Relaxed structures: amorphous Sb41S40Te19

A learned potential made each cell by melting and quenching, and DFT then relaxed it at 0 K.

A cell of the glass, with its volume free (S39Sb40Te19), relaxed in r2SCAN+rVV10:
98
Lattice="14.2841 0 0 0 14.2841 0 0 0 14.2841" pbc="T T T"
S 1.366 1.74 0.26
S 0.2 6.944 0.423
Sb 0.288 4.344 0.493
Sb 4.476 6.935 0.504
Te 13.857 12.29 0.733
Te 8.58 7.876 0.823
Sb 5.809 0.551 0.857
Sb 10.314 1.665 1.196
S 9.957 13.512 1.258
Sb 12.283 7.218 1.528
Sb 1.596 9.755 1.635
S 12.741 1.537 1.838
S 5.854 5.133 1.784
Sb 6.138 8.935 1.785
Sb 2.34 13.849 1.808
Sb 8.375 5.314 2.064
S 11.956 4.948 2.471
S 3.27 11.407 2.595
S 4.298 0.864 2.757
Te 1.545 4.161 2.996
Sb 13.014 13.619 3.072
Te 11.426 10.423 3.33
Te 2.794 7.823 3.365
S 0.885 0.272 3.881
Sb 5.817 6.897 3.867
S 13.683 7.606 3.862
Sb 8.55 10.797 3.86
Te 7.815 2.295 4.231
S 8.241 6.356 4.29
Sb 13.62 5.109 4.413
S 8.785 13.18 4.381
S 0.532 10.987 4.944
S 5.986 11.151 4.934
Sb 11.502 8.229 5.009
Sb 3.034 10.581 4.963
Sb 6.441 13.611 5.047
Sb 5.534 3.737 5.121
S 11.561 2.229 5.283
S 3.352 12.973 5.809
S 9.104 9.912 6.116
S 4.241 1.925 6.165
Sb 9.631 3.633 6.182
S 5.541 8.255 6.173
Sb 0.874 13.057 6.212
Te 2.182 5.593 6.286
Te 11.856 13.017 6.866
S 0.472 2.079 7.071
S 6.78 4.427 7.121
S 12.71 8.904 7.066
Sb 6.94 10.067 7.282
Sb 1.704 8.176 7.45
Sb 12.325 1.579 7.529
S 9.147 1.897 7.897
Te 6.89 13.57 7.897
Sb 5.499 6.487 7.997
Sb 10.978 7.489 8.222
Sb 5.325 1.677 8.343
Te 11.943 4.798 8.267
Sb 4.19 12.084 8.405
Sb 0.697 4.171 8.464
Te 1.196 11.371 8.79
S 3.419 0.125 8.975
S 3.667 8.401 9.043
Te 7.638 7.929 9.155
Sb 12.142 11.489 9.294
S 0.536 7.16 9.351
Te 9.286 11.507 9.731
Te 3.495 4.213 9.813
S 8.34 4.754 10.068
Sb 0.501 14.026 10.053
Sb 9.691 2.716 10.189
S 11.439 8.256 10.485
Sb 2.774 6.92 10.876
S 4.721 11.579 10.873
S 12.528 13.409 10.854
Te 13.981 2.62 11.174
Te 7.596 0.991 11.334
Sb 13.396 7.314 11.814
Sb 1.943 9.851 11.779
Sb 4.102 13.755 11.771
Sb 9.047 9.8 12.032
Sb 6.328 3.415 12.073
S 1.644 13.219 12.134
Sb 2.366 2.563 12.238
Sb 8.659 6.219 12.213
Te 5.554 7.151 12.159
S 13.894 9.669 12.5
Sb 9.863 12.922 13.137
S 11.092 1.933 13.231
Te 11.386 5.796 13.243
S 2.267 4.783 13.303
S 10.942 10.686 13.318
Te 7.373 11.61 13.44
S 8.203 4.156 13.518
Sb 13.427 0.752 13.631
S 4.906 2.494 13.943
S 3.126 9.668 13.953
S 4.347 13.047 14.221

A cell of the glass, with its volume free (S41Sb42Te19), relaxed in r2SCAN+rVV10:
102
Lattice="14.5712 0 0 0 14.5712 0 0 0 14.5712" pbc="T T T"
Te 11.097 1.242 0.07
Sb 11.928 4.27 0.066
S 1.236 8.825 0.666
Sb 5.075 2.514 0.841
Sb 1.381 1.363 0.949
Sb 9.171 7.392 0.888
Te 0.187 13.215 1.021
S 7.533 5.568 1.338
S 4.694 7.702 1.34
S 13.71 3.591 1.615
Sb 8.205 11.412 1.821
Te 7.47 0.501 1.953
Sb 5.169 13.392 2.241
Sb 2.558 5.938 2.317
S 7.945 9.028 2.335
S 3.257 10.806 2.333
Sb 12.535 0.672 2.489
S 14.104 7.095 2.728
S 10.424 6.318 2.869
S 11.251 13.15 2.856
Sb 11.935 8.217 3.173
S 4.551 4.894 3.504
Sb 13.628 4.929 3.747
Sb 1.349 12.474 3.661
Te 10.417 2.243 3.818
S 14.416 10.501 3.783
S 6.616 11.831 3.763
S 1.42 4.299 3.924
Sb 6.515 6.386 4.084
Te 3.638 0.523 4.21
Sb 4.323 9.635 4.196
Sb 9.344 14.263 4.32
S 2.585 7.75 4.505
Sb 5.84 2.352 4.679
S 7.806 4.572 5.015
S 14.184 13.816 5.042
Sb 12.413 12.134 5.208
S 8.705 9.005 5.74
Te 12.307 7.934 5.945
Sb 3.211 5.762 6.013
Sb 0.577 9.354 6.001
S 7.301 0.8 6.093
Te 2.953 11.152 6.23
Sb 5.784 13.41 6.279
Sb 12.426 1.31 6.625
S 5.482 6.79 6.564
S 10.958 13.781 6.551
S 13.981 3.9 6.665
S 4.769 3.191 6.789
Sb 6.701 9.921 6.844
Sb 11.386 5.087 7.019
S 7.632 12.18 7.322
Sb 6.765 4.678 7.558
Te 13.993 11.467 7.729
Te 10.189 2.54 7.826
Sb 9.69 8.496 7.945
S 9.277 6.072 8.214
Te 1.693 7.081 8.23
Sb 2.728 0.924 8.588
S 5.068 14.418 8.698
Sb 0.082 4.736 8.817
S 7.453 9.056 8.974
Te 13.693 0.67 9.129
S 12.453 5.789 9.129
Sb 8.433 0.066 9.223
S 10.383 11.315 9.618
Sb 12.506 10.098 9.767
S 2.004 13.62 9.982
Te 7.69 2.686 10.13
S 4.619 10.729 10.204
Te 3.36 3.064 10.413
Te 5.946 5.683 10.41
Sb 2.333 9.842 10.693
Sb 11.707 1.847 10.786
Sb 4.316 13.082 10.783
S 7.345 12.982 10.869
S 10.255 14.429 10.851
S 13.634 11.788 11.117
Sb 8.192 7.083 11.24
Sb 5.54 1.694 11.615
Sb 9.186 10.609 11.69
S 14.416 8.492 11.855
Sb 11.624 7.136 12.135
Te 3.34 7.531 12.118
Te 13.806 4.007 12.473
Sb 0.576 1.554 12.734
S 9.663 5.617 12.656
S 2.043 11.3 12.711
Sb 12.781 14.516 12.788
S 10.982 9.385 12.957
Sb 8.117 13.855 13.097
Sb 14.222 10.615 13.212
S 7.131 8.142 13.27
S 6.458 3.044 13.446
S 9.943 12.242 13.428
Sb 0.773 6.982 13.624
Sb 5.777 6.271 14.19
Te 6.323 11.817 14.24
Te 3.742 0.254 14.314
S 12.626 6.898 14.386
Sb 3.524 9.456 14.508
Te 2.844 4.133 14.568

A cell of the glass, with its volume free (S39Sb40Te19), relaxed in r2SCAN+rVV10:
98
Lattice="14.3464 0 0 0 14.3464 0 0 0 14.3464" pbc="T T T"
Sb 2.391 5.865 0.111
Te 10.177 10.959 0.227
Sb 0.587 2.647 0.322
Te 6.998 5.612 0.404
Sb 8.68 8.548 0.44
S 5.135 13.869 0.483
Te 14.015 5.332 0.807
S 8.377 2.041 0.922
Sb 6.001 2.935 0.863
Sb 2.922 12.999 1.212
Sb 9.676 4.584 1.446
Sb 10.943 14.331 1.464
Sb 6.528 12.181 1.71
Sb 12.351 10.021 1.802
S 10.834 6.933 1.928
Te 13.442 12.739 1.944
S 3.274 6.406 2.366
Te 11.905 2.485 2.494
S 3.017 0.574 2.82
Te 7.51 8.825 3.016
Sb 0.668 1.45 3.071
S 0.773 9.113 3.082
S 7.595 13.897 3.088
S 4.686 11.589 3.229
S 5.81 3.213 3.263
Sb 6.334 5.707 3.419
Sb 1.066 6.385 3.515
S 11.047 10.099 3.917
S 8.644 5.116 4.236
Sb 10 7.307 4.221
S 10.806 13.529 4.464
Te 1.57 3.536 4.68
S 12.408 6.094 4.83
Sb 8.627 12.437 4.793
Sb 3.39 13.018 4.983
Sb 8.64 2.047 5.233
Sb 1.487 9.456 5.337
Sb 12.301 11.678 5.372
Sb 12.758 3.045 5.569
S 2.151 7.129 5.711
S 4.268 0.759 5.837
S 13.469 0.583 5.897
S 5.465 5.958 6.023
Sb 5.277 8.464 6.178
S 13.632 9.364 6.539
S 8.177 14.189 6.484
S 10.461 2.756 6.724
S 4.88 11.909 6.773
Sb 13.121 6.956 6.97
Te 6.739 2.949 7.069
S 1.121 12.557 7.163
Sb 7.627 5.624 7.343
S 7.348 8.627 7.416
Te 10.59 11.326 7.642
Sb 0.647 0.665 7.848
S 10.848 7.406 7.802
Sb 5.493 14.155 7.843
Sb 10.758 14.267 7.871
Te 13.421 3.547 8.44
S 3.252 3.683 8.584
Te 3.739 8.194 8.575
Sb 1.4 5.25 8.659
Sb 2.897 11.726 8.667
S 6.351 5.68 9.513
Sb 13.527 11.07 9.498
S 3.54 13.937 9.473
S 9.699 4.21 9.574
S 9.269 0.437 9.807
Te 6.695 11.839 9.848
Te 13.046 14.13 9.769
Sb 11.154 6.181 9.915
Sb 6.27 8.182 9.885
S 14.067 8.504 9.998
Te 5.918 1.897 10.773
S 1.242 11.773 10.898
S 1.644 1.609 10.984
Sb 3.413 3.35 11.036
S 9.253 7.386 11.009
Sb 9.127 12.689 11.083
Sb 8.388 5.063 11.48
Te 0.748 5.413 11.5
Sb 2.188 9.461 11.598
S 12.155 10.921 11.566
Sb 13.997 2.784 11.75
Sb 5.442 13.618 11.779
Sb 12.732 8.56 12.038
Te 4.445 7.079 12.068
Sb 9.186 1.856 12.921
S 7.814 13.713 12.92
S 3.756 10.843 12.986
Te 11.832 0.228 13.117
Te 10.833 4.467 13.172
S 7.042 9.807 13.341
Sb 14.301 12.726 13.466
S 1.766 0.045 13.824
Te 0.547 8.929 13.865
Sb 4.909 8.968 14.131
S 2.902 3.396 14.318

A cell of the glass, with its volume free (S41Sb42Te19), relaxed in r2SCAN+rVV10:
102
Lattice="14.5279 0 0 0 14.5279 0 0 0 14.5279" pbc="T T T"
Sb 9.311 2.131 0.032
S 1.799 12.184 0.148
Sb 7.476 12.985 0.233
Sb 10.347 9.035 0.305
S 6.746 5.056 0.451
Sb 6.542 7.547 0.491
Te 6.749 1.309 1.028
Sb 13.89 0.587 1.137
Sb 12.562 4.299 1.092
S 1.562 1.63 1.197
Sb 2.418 7.699 1.212
Sb 8.981 4.716 1.425
S 0.242 5.3 1.52
Sb 3.776 11.414 1.457
Sb 13.996 10.849 1.683
S 8.56 7.913 1.841
S 3.767 3.892 2.035
S 10.632 11.555 2.255
S 9.735 0.529 2.473
S 5.045 7.797 2.472
S 12.773 2.298 2.555
S 7.124 12.332 2.661
Te 12.659 8.479 2.797
S 3.671 13.833 2.907
Sb 1.499 3.609 2.964
Te 1.701 9.959 3.143
Te 13.895 13.259 3.345
S 7.863 3.696 3.403
Sb 4.763 5.43 3.701
Sb 9.281 13.053 3.728
Sb 10.521 9.788 4.028
Te 11.306 5.45 4.16
Sb 6.833 9.746 4.376
Sb 9.915 2.11 4.613
Te 2.285 6.2 4.599
S 4.565 10.744 4.811
Sb 8.574 5.611 4.878
Sb 5.111 13.209 4.865
Sb 2.249 13.74 5.015
S 2.548 1.683 5.293
S 7.917 0.795 5.38
Sb 13.765 1.493 5.658
S 11.772 11.096 5.738
S 11.467 0.565 5.945
Sb 13.736 4.549 5.859
Te 14.175 8.093 6.127
S 7.906 11.227 6.108
S 6.489 8.101 6.284
S 10.071 7.978 6.598
Te 5.124 3.899 6.705
S 1.948 11.052 6.942
Te 9.192 3.954 7.106
Sb 7.113 2.028 7.435
Sb 11.994 9.331 7.453
S 1.286 4.531 7.553
Sb 8.19 9.287 7.629
Sb 4.21 10.426 7.591
Sb 2.882 2.214 7.715
S 12.42 4.652 7.921
Sb 9.902 13.74 7.864
S 3.415 8.095 7.953
Te 4.023 14.031 8.243
Te 14.461 1.084 8.351
Sb 1.045 7.686 8.596
Sb 5.682 6.401 8.974
Te 12.235 12.492 9.03
Sb 1.294 11.852 9.21
Sb 14.265 3.82 9.349
Te 10.064 1.526 9.504
Te 7.764 12.737 9.664
S 0.223 9.658 9.841
S 7.571 5.236 10.183
S 3.872 5.251 10.202
S 6.145 2.003 10.333
S 9.915 8.065 10.334
S 6.106 8.376 10.548
Te 3.673 11.051 10.628
Sb 4.519 13.779 11.049
Sb 12.631 14.396 11.142
Te 2.313 2.409 11.188
Sb 8.023 0.637 11.292
Sb 10.192 11.302 11.273
Sb 2.934 6.973 11.726
Sb 7.974 7.238 11.677
Sb 11.915 7.484 11.712
S 0.722 5.861 11.813
S 0.194 13.149 11.907
Sb 6.142 3.695 12.211
S 8.63 3.246 12.46
S 10.825 13.365 12.558
Sb 2.154 0.038 12.689
Te 12.464 10.097 12.669
Te 13.12 3.063 13.074
Sb 1.579 10.179 13.126
Te 8.225 10.246 13.195
Sb 1.322 4.022 13.389
S 5.401 1.632 13.621
S 10.703 6.786 13.727
S 3.653 5.965 13.796
S 5.242 12.603 14.027
S 3.696 9.364 14.236
S 0.356 8.465 14.423

A cell of the glass, with its volume free (S39Sb40Te19), relaxed in r2SCAN+rVV10:
98
Lattice="14.4489 0 0 0 14.4489 0 0 0 14.4489" pbc="T T T"
S 13.535 9.042 0.202
S 4.851 9.938 0.284
Sb 2.399 9.723 0.406
Sb 2.883 2.32 0.545
Sb 12.827 4.643 0.49
Sb 8.077 0.235 0.647
S 4.281 5.948 0.65
Sb 11.155 9.268 0.551
Sb 13.838 0.557 0.799
S 0.505 5.767 0.987
Te 8.054 11.088 1.655
S 1.619 0.667 1.867
S 11.638 6.424 1.857
S 9.943 0.985 2.132
Sb 5.365 11.601 2.072
Sb 13.807 7.585 2.262
S 13.041 3.052 2.407
Sb 5.022 7.71 2.357
S 2.581 8.379 2.541
Te 5.957 0.595 2.556
S 13.209 13.535 2.677
Sb 10.787 13.122 2.813
Te 8.349 4.249 2.962
Te 2.027 12.215 3.306
Sb 4.856 3.991 3.387
Te 11.593 9.836 3.528
Sb 9.055 8.738 3.962
Te 2.199 3.132 4.081
S 5.343 10.089 4.07
Sb 7.784 1.816 4.298
Sb 11.909 4.078 4.315
S 4.685 6.252 4.388
S 13.806 5.696 4.739
Sb 3.184 14.439 4.769
Sb 3.03 10.193 4.958
S 5.83 2.891 5.437
S 9.995 6.845 5.433
Sb 7.926 5.481 5.556
S 12.827 2.23 5.696
S 8.096 10.112 5.75
Te 11.199 13.168 5.693
Sb 2.048 5.042 6.18
S 1.418 0.584 6.374
Sb 10.584 1.385 6.474
Sb 12.866 7.094 6.545
Te 4.234 12.314 6.679
S 0.461 11.462 7.049
S 8.984 4.026 7.251
Te 1.12 7.819 7.295
Sb 9.349 11.272 7.54
S 4.632 8.142 7.6
S 11.452 9.958 7.606
S 3.845 4.303 7.687
Te 7.626 0.165 7.829
Sb 6.994 7.673 7.824
Sb 0.14 3.692 8.016
S 12.537 5.077 8.006
Sb 1.94 13.365 8.069
Sb 6.98 3.021 8.396
Sb 12.779 11.908 8.35
S 11.349 1.191 8.818
Sb 1.454 10.006 9.212
Sb 4.015 6.244 9.292
S 6.515 5.895 9.502
S 9.995 6.629 9.65
Te 7.641 9.853 9.575
Te 4.085 0.962 9.675
S 1.057 4.969 9.981
Sb 5.373 12.857 10.008
Sb 13.948 6.879 10.119
Sb 9.355 0.389 10.203
S 13.743 10.549 10.202
S 0.054 0.114 10.267
S 10.411 12.31 10.297
S 8.187 2.89 10.573
Sb 13.432 2.187 10.905
Sb 10.914 4.805 11.054
S 1.061 8.411 11.389
Sb 8.919 7.53 11.649
Te 3.099 11.93 11.566
Te 4.33 4.225 11.903
Te 4.833 8.225 11.893
Sb 2.27 0.199 11.966
S 12.789 6.054 12.119
S 10.842 9.059 12.092
Sb 9.238 11.066 12.061
Sb 12.921 13.001 12.095
Sb 6.239 1.902 12.184
Te 7.025 13.371 12.236
Te 11.498 1.021 12.673
S 9.551 5.483 12.961
Te 0.839 3.015 13.086
Sb 2.484 7.254 13.155
Sb 5.982 6.008 13.27
S 0.326 13.178 13.738
S 4.143 0.617 13.793
S 7.703 2.498 14.121
Te 10.989 12.107 14.207

A cell of the glass, with its volume free (S41Sb42Te19), relaxed in r2SCAN+rVV10:
102
Lattice="14.5076 0 0 0 14.5076 0 0 0 14.5076" pbc="T T T"
Te 12.512 6.045 0.081
S 5.407 8.446 0.314
S 12.822 13.788 0.391
S 2.075 10.266 0.495
Sb 4.63 0.905 0.57
S 5.952 3.005 0.636
S 12.868 10.073 0.981
Te 8.825 5.416 1.222
Te 9.423 11.932 1.245
Sb 10.458 7.724 1.273
S 11.936 2.63 1.637
Sb 10.9 0.285 1.728
S 6.424 14.1 1.822
Sb 0.27 13.74 1.895
S 0.862 3.894 2.01
Sb 5.667 11.689 2.174
S 3.223 1.341 2.581
Sb 6.798 6.701 2.743
S 0.128 7.387 2.927
S 8.064 8.802 2.854
Sb 13.455 5.111 2.992
S 3.476 12.372 3.023
Te 8.306 1.922 3.266
S 14.288 11.918 3.513
S 13.828 0.771 3.624
Sb 12.96 8.993 3.959
Te 3.652 5.08 4.207
Sb 4.482 14.372 4.191
Sb 1.531 3.074 4.253
S 3.134 8.862 4.524
S 10.512 10.718 4.623
Sb 12.523 13.413 4.576
Te 11.152 6.893 4.678
Sb 9.594 3.672 5.025
Te 6.417 11.563 4.989
Sb 8.992 12.762 5.041
Sb 9.035 8.822 5.179
S 14.331 4.478 5.348
Te 7.511 5.733 5.364
Sb 1.705 6.974 5.379
Sb 1.985 10.735 5.642
S 11.101 1.142 5.685
S 5.51 2.372 5.723
S 2.737 14.334 5.942
Sb 7.896 1.622 6.075
Te 14.203 9.188 6.558
Sb 4.705 4.515 6.877
Te 13.883 13.548 7.162
Sb 4.566 8.608 7.417
S 9.194 12.903 7.388
S 2.887 6.792 7.657
Sb 4.03 0.834 7.774
S 2.847 3.057 7.83
Sb 12.499 6.013 7.805
S 2.967 10.39 7.903
Sb 11.503 0.475 7.979
S 10.878 7.89 7.958
S 10.582 4.442 8.064
Te 13.513 2.491 8.585
Sb 8.666 6.015 8.669
S 11.376 11.138 8.73
Te 7.079 3.567 9.035
Te 5.591 12.185 9.006
S 8.382 9.309 9.229
Sb 13.721 11.488 9.217
S 2.241 14.19 9.249
Sb 7.618 13.992 9.66
Te 5.008 7.841 10.088
Sb 10.68 9.171 10.096
S 1.412 4.667 10.284
Sb 11.802 3.523 10.613
Te 13.102 6.616 10.691
Sb 0.999 8.317 10.717
S 10.006 1.815 10.83
Sb 3.4 3.227 10.774
Sb 1.2 1.213 10.887
Sb 6.827 9.744 11.103
Te 13.201 13.466 11.137
S 2.205 11.315 11.193
Te 9.418 6.068 11.382
Te 9.32 12.453 11.408
Sb 3.994 13.103 11.356
Sb 8.105 3.243 11.65
Te 6.18 0.923 11.809
S 13.986 9.686 12.2
S 5.712 5.428 12.437
S 13.19 2.693 12.617
Sb 0.622 4.988 12.553
S 2.047 7.202 12.639
Sb 0.672 12.344 12.877
S 2.043 14.474 12.953
Sb 7.135 7.47 13.171
S 2.749 3.417 13.294
Sb 3.857 9.691 13.329
S 5.043 11.883 13.443
S 9.809 8.858 13.653
Sb 8.05 13.505 13.731
Sb 11.237 10.906 13.836
Sb 11.242 3.486 14.023
S 9.584 0.942 14.25
Sb 4.47 4.87 14.445
Sb 0.212 8.688 14.435
